Relaxed surfaces of Cu3Sn (Cmcm)

Miller indices refer to the conventional cell with roughly a = 5.5 Å, b = 47.8 Å, c = 4.3 Å. A slab's termination, or an adsorbate's site, needn't be the most stable one. Unless it was free, the lattice is the bulk crystal's, which may come from another functional.

A (010) slab with H added as an adsorbate (Cu60HSn20), relaxed in r2SCAN with the first 64 atoms held:
81
Lattice="4.2739 5.4817 0 -4.2739 5.4817 0 0 0 36.7389" pbc="T T F"
Sn -1.068 5.482 5.827
Sn 3.205 5.482 5.827
Cu -1.068 2.741 6.272
Cu -1.068 8.222 6.272
Cu 1.068 1.376 6.795
Cu 1.068 4.105 6.795
Cu 1.068 6.858 6.795
Cu 1.068 9.587 6.795
Cu -1.068 4.177 8.299
Cu 3.205 4.177 8.299
Cu -1.068 6.787 8.299
Cu 3.205 6.787 8.299
Cu -3.205 5.482 8.966
Cu 1.068 5.482 8.966
Sn 1.068 2.741 9.153
Sn 1.068 8.222 9.153
Sn -1.068 5.482 10.72
Sn 3.205 5.482 10.72
Cu -1.068 2.741 10.876
Cu -1.068 8.222 10.876
Cu 1.068 1.4 11.562
Cu 1.068 4.082 11.562
Cu 1.068 6.881 11.562
Cu 1.068 9.564 11.562
Cu -1.068 4.126 13.075
Cu 3.205 4.126 13.075
Cu -1.068 6.838 13.075
Cu 3.205 6.838 13.075
Cu -3.205 5.482 13.734
Cu 1.068 5.482 13.734
Sn 1.068 2.741 13.947
Sn 1.068 8.222 13.947
Sn -1.068 5.482 15.481
Sn 3.205 5.482 15.481
Cu -1.068 2.741 15.642
Cu -1.068 8.222 15.642
Cu 1.068 1.451 16.39
Cu 1.068 4.031 16.39
Cu 1.068 6.933 16.39
Cu 1.068 9.512 16.39
Cu -1.068 1.451 17.849
Cu -1.068 4.031 17.849
Cu -1.068 6.933 17.849
Cu -1.068 9.512 17.849
Cu 1.068 2.741 18.597
Cu 1.068 8.222 18.597
Sn -3.205 5.482 18.758
Sn 1.068 5.482 18.758
Sn -1.068 2.741 20.292
Sn -1.068 8.222 20.292
Cu -1.068 5.482 20.505
Cu 3.205 5.482 20.505
Cu -3.205 4.126 21.164
Cu 1.068 4.126 21.164
Cu -3.205 6.838 21.164
Cu 1.068 6.838 21.164
Cu -1.068 1.4 22.677
Cu -1.068 4.082 22.677
Cu -1.068 6.881 22.677
Cu -1.068 9.564 22.677
Cu 1.068 2.741 23.363
Cu 1.068 8.222 23.363
Sn -3.205 5.482 23.519
Sn 1.068 5.482 23.519
Sn -1.07 2.741 25.096
Sn -1.074 8.222 25.067
Cu -1.069 5.491 25.321
Cu 3.205 5.472 25.321
Cu -3.208 4.165 25.92
Cu 1.061 4.171 25.93
Cu -3.213 6.793 25.93
Cu 1.066 6.798 25.92
Cu -1.116 4.085 27.48
Cu 3.179 4.114 27.47
Cu -1.095 6.849 27.47
Cu 3.158 6.879 27.48
Cu 1.016 2.741 27.962
Cu 1.002 8.222 28
Sn -3.23 5.501 28.387
Sn 1.043 5.462 28.387
H -0.736 8.222 28.41

A (010) slab with H added as an adsorbate (Cu60HSn20), relaxed in r2SCAN with the first 64 atoms held:
81
Lattice="4.2739 5.4817 0 -4.2739 5.4817 0 0 0 36.7389" pbc="T T F"
Sn -1.068 5.482 5.827
Sn 3.205 5.482 5.827
Cu -1.068 2.741 6.272
Cu -1.068 8.222 6.272
Cu 1.068 1.376 6.795
Cu 1.068 4.105 6.795
Cu 1.068 6.858 6.795
Cu 1.068 9.587 6.795
Cu -1.068 4.177 8.299
Cu 3.205 4.177 8.299
Cu -1.068 6.787 8.299
Cu 3.205 6.787 8.299
Cu -3.205 5.482 8.966
Cu 1.068 5.482 8.966
Sn 1.068 2.741 9.153
Sn 1.068 8.222 9.153
Sn -1.068 5.482 10.72
Sn 3.205 5.482 10.72
Cu -1.068 2.741 10.876
Cu -1.068 8.222 10.876
Cu 1.068 1.4 11.562
Cu 1.068 4.082 11.562
Cu 1.068 6.881 11.562
Cu 1.068 9.564 11.562
Cu -1.068 4.126 13.075
Cu 3.205 4.126 13.075
Cu -1.068 6.838 13.075
Cu 3.205 6.838 13.075
Cu -3.205 5.482 13.734
Cu 1.068 5.482 13.734
Sn 1.068 2.741 13.947
Sn 1.068 8.222 13.947
Sn -1.068 5.482 15.481
Sn 3.205 5.482 15.481
Cu -1.068 2.741 15.642
Cu -1.068 8.222 15.642
Cu 1.068 1.451 16.39
Cu 1.068 4.031 16.39
Cu 1.068 6.933 16.39
Cu 1.068 9.512 16.39
Cu -1.068 1.451 17.849
Cu -1.068 4.031 17.849
Cu -1.068 6.933 17.849
Cu -1.068 9.512 17.849
Cu 1.068 2.741 18.597
Cu 1.068 8.222 18.597
Sn -3.205 5.482 18.758
Sn 1.068 5.482 18.758
Sn -1.068 2.741 20.292
Sn -1.068 8.222 20.292
Cu -1.068 5.482 20.505
Cu 3.205 5.482 20.505
Cu -3.205 4.126 21.164
Cu 1.068 4.126 21.164
Cu -3.205 6.838 21.164
Cu 1.068 6.838 21.164
Cu -1.068 1.4 22.677
Cu -1.068 4.082 22.677
Cu -1.068 6.881 22.677
Cu -1.068 9.564 22.677
Cu 1.068 2.741 23.363
Cu 1.068 8.222 23.363
Sn -3.205 5.482 23.519
Sn 1.068 5.482 23.519
Sn -1.068 2.741 25.089
Sn -1.068 8.222 25.067
Cu -1.068 5.486 25.317
Cu 3.205 5.477 25.317
Cu -3.201 4.165 25.926
Cu 1.064 4.165 25.926
Cu -3.21 6.798 25.926
Cu 1.073 6.798 25.926
Cu -1.068 1.412 27.482
Cu -1.068 4.069 27.482
Cu 3.205 4.139 27.459
Cu -1.068 6.824 27.459
Cu 1.118 2.741 27.985
Cu 1.019 8.222 27.985
Sn -3.205 5.482 28.385
Sn 1.068 5.482 28.385
H -1.068 8.222 28.396

A (010) slab with S added as an adsorbate (Cu60SSn20), relaxed in r2SCAN with the first 64 atoms held:
81
Lattice="4.2739 5.4817 0 -4.2739 5.4817 0 0 0 36.7389" pbc="T T F"
Sn -1.068 5.482 5.827
Sn 3.205 5.482 5.827
Cu -1.068 2.741 6.272
Cu -1.068 8.222 6.272
Cu 1.068 1.376 6.795
Cu 1.068 4.105 6.795
Cu 1.068 6.858 6.795
Cu 1.068 9.587 6.795
Cu -1.068 4.177 8.299
Cu 3.205 4.177 8.299
Cu -1.068 6.787 8.299
Cu 3.205 6.787 8.299
Cu -3.205 5.482 8.966
Cu 1.068 5.482 8.966
Sn 1.068 2.741 9.153
Sn 1.068 8.222 9.153
Sn -1.068 5.482 10.72
Sn 3.205 5.482 10.72
Cu -1.068 2.741 10.876
Cu -1.068 8.222 10.876
Cu 1.068 1.4 11.562
Cu 1.068 4.082 11.562
Cu 1.068 6.881 11.562
Cu 1.068 9.564 11.562
Cu -1.068 4.126 13.075
Cu 3.205 4.126 13.075
Cu -1.068 6.838 13.075
Cu 3.205 6.838 13.075
Cu -3.205 5.482 13.734
Cu 1.068 5.482 13.734
Sn 1.068 2.741 13.947
Sn 1.068 8.222 13.947
Sn -1.068 5.482 15.481
Sn 3.205 5.482 15.481
Cu -1.068 2.741 15.642
Cu -1.068 8.222 15.642
Cu 1.068 1.451 16.39
Cu 1.068 4.031 16.39
Cu 1.068 6.933 16.39
Cu 1.068 9.512 16.39
Cu -1.068 1.451 17.849
Cu -1.068 4.031 17.849
Cu -1.068 6.933 17.849
Cu -1.068 9.512 17.849
Cu 1.068 2.741 18.597
Cu 1.068 8.222 18.597
Sn -3.205 5.482 18.758
Sn 1.068 5.482 18.758
Sn -1.068 2.741 20.292
Sn -1.068 8.222 20.292
Cu -1.068 5.482 20.505
Cu 3.205 5.482 20.505
Cu -3.205 4.126 21.164
Cu 1.068 4.126 21.164
Cu -3.205 6.838 21.164
Cu 1.068 6.838 21.164
Cu -1.068 1.4 22.677
Cu -1.068 4.082 22.677
Cu -1.068 6.881 22.677
Cu -1.068 9.564 22.677
Cu 1.068 2.741 23.363
Cu 1.068 8.222 23.363
Sn -3.205 5.482 23.519
Sn 1.068 5.482 23.519
Sn -1.068 2.741 25.073
Sn -1.068 8.222 25.07
Cu -1.068 5.485 25.277
Cu 3.205 5.478 25.277
Cu -3.184 4.167 25.954
Cu 1.047 4.167 25.954
Cu -3.227 6.796 25.954
Cu 1.09 6.796 25.954
Cu 3.205 4.226 27.389
Cu -1.068 6.737 27.389
Cu -1.068 1.428 27.486
Cu -1.068 4.054 27.486
Cu 1.108 2.741 28.063
Cu 1.029 8.222 28.063
Sn -3.205 5.482 28.462
Sn 1.068 5.482 28.462
S -1.068 8.222 29.117

A (010) slab with C added as an adsorbate (CCu60Sn20), relaxed in RPBE with the first 66 atoms held:
81
Lattice="4.3808 5.6018 0 -4.3808 5.6018 0 0 0 37.3917" pbc="T T F"
Sn -1.095 5.602 5.787
Sn 3.286 5.602 5.787
Cu -1.095 2.801 6.257
Cu -1.095 8.403 6.257
Cu 1.095 1.417 6.794
Cu 1.095 4.185 6.794
Cu 1.095 7.019 6.794
Cu 1.095 9.787 6.794
Cu -1.095 4.266 8.343
Cu 3.286 4.266 8.343
Cu -1.095 6.938 8.343
Cu 3.286 6.938 8.343
Cu -3.286 5.602 9.008
Cu 1.095 5.602 9.008
Sn 1.095 2.801 9.263
Sn 1.095 8.403 9.263
Sn -1.095 5.602 10.829
Sn 3.286 5.602 10.829
Cu -1.095 2.801 11.033
Cu -1.095 8.403 11.033
Cu 1.095 1.427 11.737
Cu 1.095 4.174 11.737
Cu 1.095 7.029 11.737
Cu 1.095 9.776 11.737
Cu -1.095 4.221 13.274
Cu 3.286 4.221 13.274
Cu -1.095 6.982 13.274
Cu 3.286 6.982 13.274
Cu -3.286 5.602 13.96
Cu 1.095 5.602 13.96
Sn 1.095 2.801 14.192
Sn 1.095 8.403 14.192
Sn -1.095 5.602 15.752
Sn 3.286 5.602 15.752
Cu -1.095 2.801 15.947
Cu -1.095 8.403 15.947
Cu 1.095 1.473 16.691
Cu 1.095 4.129 16.691
Cu 1.095 7.075 16.691
Cu 1.095 9.73 16.691
Cu -1.095 1.473 18.201
Cu -1.095 4.129 18.201
Cu -1.095 7.075 18.201
Cu -1.095 9.73 18.201
Cu 1.095 2.801 18.944
Cu 1.095 8.403 18.944
Sn -3.286 5.602 19.14
Sn 1.095 5.602 19.14
Sn -1.095 2.801 20.699
Sn -1.095 8.403 20.699
Cu -1.095 5.602 20.932
Cu 3.286 5.602 20.932
Cu -3.286 4.221 21.618
Cu 1.095 4.221 21.618
Cu -3.286 6.982 21.618
Cu 1.095 6.982 21.618
Cu -1.095 1.427 23.154
Cu -1.095 4.174 23.154
Cu -1.095 7.029 23.154
Cu -1.095 9.776 23.154
Cu 1.095 2.801 23.859
Cu 1.095 8.403 23.859
Sn -3.286 5.602 24.063
Sn 1.095 5.602 24.063
Sn -1.095 2.801 25.629
Sn -1.095 8.403 25.629
Cu -1.103 5.593 25.863
Cu 3.294 5.593 25.863
Cu 1.095 4.246 26.514
Cu -3.286 4.285 26.487
Cu -3.286 6.919 26.516
Cu 1.095 6.896 26.617
Cu -1.115 1.442 28.081
Cu -1.076 7.043 28.081
Cu -0.89 4.302 28.209
Cu 3.08 4.302 28.209
Cu 1.095 8.548 28.549
C 1.095 4.383 28.555
Cu 1.095 2.511 28.809
Sn -3.286 5.523 29.058
Sn 1.095 6.214 29.729

A (010) slab with C added as an adsorbate (CCu60Sn20), relaxed in RPBE with the first 66 atoms held:
81
Lattice="4.3808 5.6018 0 -4.3808 5.6018 0 0 0 37.3917" pbc="T T F"
Sn -1.095 5.602 5.787
Sn 3.286 5.602 5.787
Cu -1.095 2.801 6.257
Cu -1.095 8.403 6.257
Cu 1.095 1.417 6.794
Cu 1.095 4.185 6.794
Cu 1.095 7.019 6.794
Cu 1.095 9.787 6.794
Cu -1.095 4.266 8.343
Cu 3.286 4.266 8.343
Cu -1.095 6.938 8.343
Cu 3.286 6.938 8.343
Cu -3.286 5.602 9.008
Cu 1.095 5.602 9.008
Sn 1.095 2.801 9.263
Sn 1.095 8.403 9.263
Sn -1.095 5.602 10.829
Sn 3.286 5.602 10.829
Cu -1.095 2.801 11.033
Cu -1.095 8.403 11.033
Cu 1.095 1.427 11.737
Cu 1.095 4.174 11.737
Cu 1.095 7.029 11.737
Cu 1.095 9.776 11.737
Cu -1.095 4.221 13.274
Cu 3.286 4.221 13.274
Cu -1.095 6.982 13.274
Cu 3.286 6.982 13.274
Cu -3.286 5.602 13.96
Cu 1.095 5.602 13.96
Sn 1.095 2.801 14.192
Sn 1.095 8.403 14.192
Sn -1.095 5.602 15.752
Sn 3.286 5.602 15.752
Cu -1.095 2.801 15.947
Cu -1.095 8.403 15.947
Cu 1.095 1.473 16.691
Cu 1.095 4.129 16.691
Cu 1.095 7.075 16.691
Cu 1.095 9.73 16.691
Cu -1.095 1.473 18.201
Cu -1.095 4.129 18.201
Cu -1.095 7.075 18.201
Cu -1.095 9.73 18.201
Cu 1.095 2.801 18.944
Cu 1.095 8.403 18.944
Sn -3.286 5.602 19.14
Sn 1.095 5.602 19.14
Sn -1.095 2.801 20.699
Sn -1.095 8.403 20.699
Cu -1.095 5.602 20.932
Cu 3.286 5.602 20.932
Cu -3.286 4.221 21.618
Cu 1.095 4.221 21.618
Cu -3.286 6.982 21.618
Cu 1.095 6.982 21.618
Cu -1.095 1.427 23.154
Cu -1.095 4.174 23.154
Cu -1.095 7.029 23.154
Cu -1.095 9.776 23.154
Cu 1.095 2.801 23.859
Cu 1.095 8.403 23.859
Sn -3.286 5.602 24.063
Sn 1.095 5.602 24.063
Sn -1.095 2.801 25.629
Sn -1.095 8.403 25.629
Cu -1.095 5.621 25.747
Cu 3.286 5.583 25.747
Cu -3.325 4.3 26.568
Cu 1.134 4.3 26.568
Cu -3.247 6.904 26.568
Cu 1.056 6.904 26.568
Cu -1.095 4.558 28.02
Cu 3.286 6.645 28.02
Cu -1.095 7.13 28.163
Cu -1.095 9.675 28.163
Cu 0.854 2.801 28.63
Cu 1.337 8.403 28.63
C -1.095 2.801 28.744
Sn -3.286 5.602 29.302
Sn 1.095 5.602 29.302

A (010) slab with CO added as an adsorbate (CCu60OSn20), relaxed in r2SCAN with the first 40 atoms held:
82
Lattice="4.2739 5.4817 0 -4.2739 5.4817 0 0 0 36.7389" pbc="T T F"
Sn -1.068 5.482 5.828
Sn 3.205 5.482 5.828
Cu -1.068 2.741 6.273
Cu -1.068 8.222 6.273
Cu 1.068 1.376 6.796
Cu 1.068 4.105 6.796
Cu 1.068 6.858 6.796
Cu 1.068 9.587 6.796
Cu -1.068 4.176 8.299
Cu 3.205 4.176 8.299
Cu -1.068 6.787 8.299
Cu 3.205 6.787 8.299
Cu -3.205 5.482 8.967
Cu 1.068 5.482 8.967
Sn 1.068 2.741 9.154
Sn 1.068 8.222 9.154
Sn -1.068 5.482 10.721
Sn 3.205 5.482 10.721
Cu -1.068 2.741 10.877
Cu -1.068 8.222 10.877
Cu 1.068 1.399 11.563
Cu 1.068 4.083 11.563
Cu 1.068 6.881 11.563
Cu 1.068 9.564 11.563
Cu -1.068 4.126 13.076
Cu 3.205 4.126 13.076
Cu -1.068 6.837 13.076
Cu 3.205 6.837 13.076
Cu -3.205 5.482 13.735
Cu 1.068 5.482 13.735
Sn 1.068 2.741 13.947
Sn 1.068 8.222 13.947
Sn -1.068 5.482 15.481
Sn 3.205 5.482 15.481
Cu -1.068 2.741 15.643
Cu -1.068 8.222 15.643
Cu 1.068 1.451 16.39
Cu 1.068 4.031 16.39
Cu 1.068 6.932 16.39
Cu 1.068 9.513 16.39
Cu -1.073 6.929 17.848
Cu -1.073 9.516 17.848
Cu -1.073 1.445 17.851
Cu -1.073 4.036 17.851
Cu 1.061 2.741 18.591
Cu 1.063 8.222 18.592
Sn -3.211 5.481 18.762
Sn 1.062 5.482 18.762
Sn -1.077 2.741 20.28
Sn -1.078 8.222 20.276
Cu -1.078 5.48 20.5
Cu 3.196 5.484 20.5
Cu 1.059 4.124 21.162
Cu -3.215 6.839 21.162
Cu 1.056 6.842 21.164
Cu 1.056 9.603 21.164
Cu -1.083 1.402 22.669
Cu -1.083 4.08 22.669
Cu -1.082 6.887 22.672
Cu -1.082 9.558 22.672
Cu 1.058 2.741 23.358
Cu 1.048 8.222 23.368
Sn -3.221 5.483 23.509
Sn 1.053 5.481 23.509
Sn -1.083 2.741 25.051
Sn -1.09 8.222 25.105
Cu -1.087 5.481 25.29
Cu 3.187 5.482 25.29
Cu -3.217 4.173 25.912
Cu 1.041 4.178 25.918
Cu -3.233 6.786 25.918
Cu 1.057 6.79 25.912
Cu -1.09 4.14 27.454
Cu 3.176 4.103 27.466
Cu 3.184 6.823 27.454
Cu -1.098 6.86 27.466
Cu 1.037 8.222 27.948
Cu 1.037 2.741 27.961
Sn -3.228 5.471 28.414
Sn 1.046 5.493 28.414
C -1.045 2.741 28.89
O -1.07 2.741 30.063

A (010) slab with CO added as an adsorbate (CCu60OSn20), relaxed in r2SCAN with the first 40 atoms held:
82
Lattice="4.2739 5.4817 0 -4.2739 5.4817 0 0 0 36.7389" pbc="T T F"
Sn -1.068 5.482 5.828
Sn 3.205 5.482 5.828
Cu -1.068 2.741 6.273
Cu -1.068 8.222 6.273
Cu 1.068 1.376 6.796
Cu 1.068 4.105 6.796
Cu 1.068 6.858 6.796
Cu 1.068 9.587 6.796
Cu -1.068 4.176 8.299
Cu 3.205 4.176 8.299
Cu -1.068 6.787 8.299
Cu 3.205 6.787 8.299
Cu -3.205 5.482 8.967
Cu 1.068 5.482 8.967
Sn 1.068 2.741 9.154
Sn 1.068 8.222 9.154
Sn -1.068 5.482 10.721
Sn 3.205 5.482 10.721
Cu -1.068 2.741 10.877
Cu -1.068 8.222 10.877
Cu 1.068 1.399 11.563
Cu 1.068 4.083 11.563
Cu 1.068 6.881 11.563
Cu 1.068 9.564 11.563
Cu -1.068 4.126 13.076
Cu 3.205 4.126 13.076
Cu -1.068 6.837 13.076
Cu 3.205 6.837 13.076
Cu -3.205 5.482 13.735
Cu 1.068 5.482 13.735
Sn 1.068 2.741 13.947
Sn 1.068 8.222 13.947
Sn -1.068 5.482 15.481
Sn 3.205 5.482 15.481
Cu -1.068 2.741 15.643
Cu -1.068 8.222 15.643
Cu 1.068 1.451 16.39
Cu 1.068 4.031 16.39
Cu 1.068 6.932 16.39
Cu 1.068 9.513 16.39
Cu -1.069 1.444 17.853
Cu -1.069 4.038 17.853
Cu -1.068 6.925 17.853
Cu -1.068 9.52 17.853
Cu 1.068 2.741 18.587
Cu 1.068 8.222 18.598
Sn -3.205 5.481 18.753
Sn 1.068 5.482 18.753
Sn -1.067 2.741 20.283
Sn -1.07 8.222 20.283
Cu -1.068 5.482 20.479
Cu 3.205 5.482 20.479
Cu -3.205 4.122 21.162
Cu 1.068 4.14 21.152
Cu -3.205 6.823 21.152
Cu 1.068 6.841 21.162
Cu -1.076 1.391 22.661
Cu -1.076 4.091 22.661
Cu -1.061 6.872 22.661
Cu -1.061 9.573 22.661
Cu 1.068 2.741 23.328
Cu 1.068 8.222 23.371
Sn -3.205 5.503 23.524
Sn 1.068 5.46 23.524
Sn -1.063 2.741 25.065
Sn -1.074 8.222 25.065
Cu -1.068 5.482 25.273
Cu 3.205 5.482 25.273
Cu -3.205 4.185 25.88
Cu 1.068 6.778 25.88
Cu 1.068 1.376 26.031
Cu 1.068 4.106 26.031
Cu -1.061 1.393 27.431
Cu -1.061 4.088 27.431
Cu -1.076 6.875 27.431
Cu -1.076 9.57 27.431
Cu 1.068 8.222 27.912
Cu 1.068 2.741 28.228
Sn -3.205 5.401 28.363
Sn 1.068 5.562 28.363
C 1.068 2.741 30.089
O 1.068 2.741 31.227
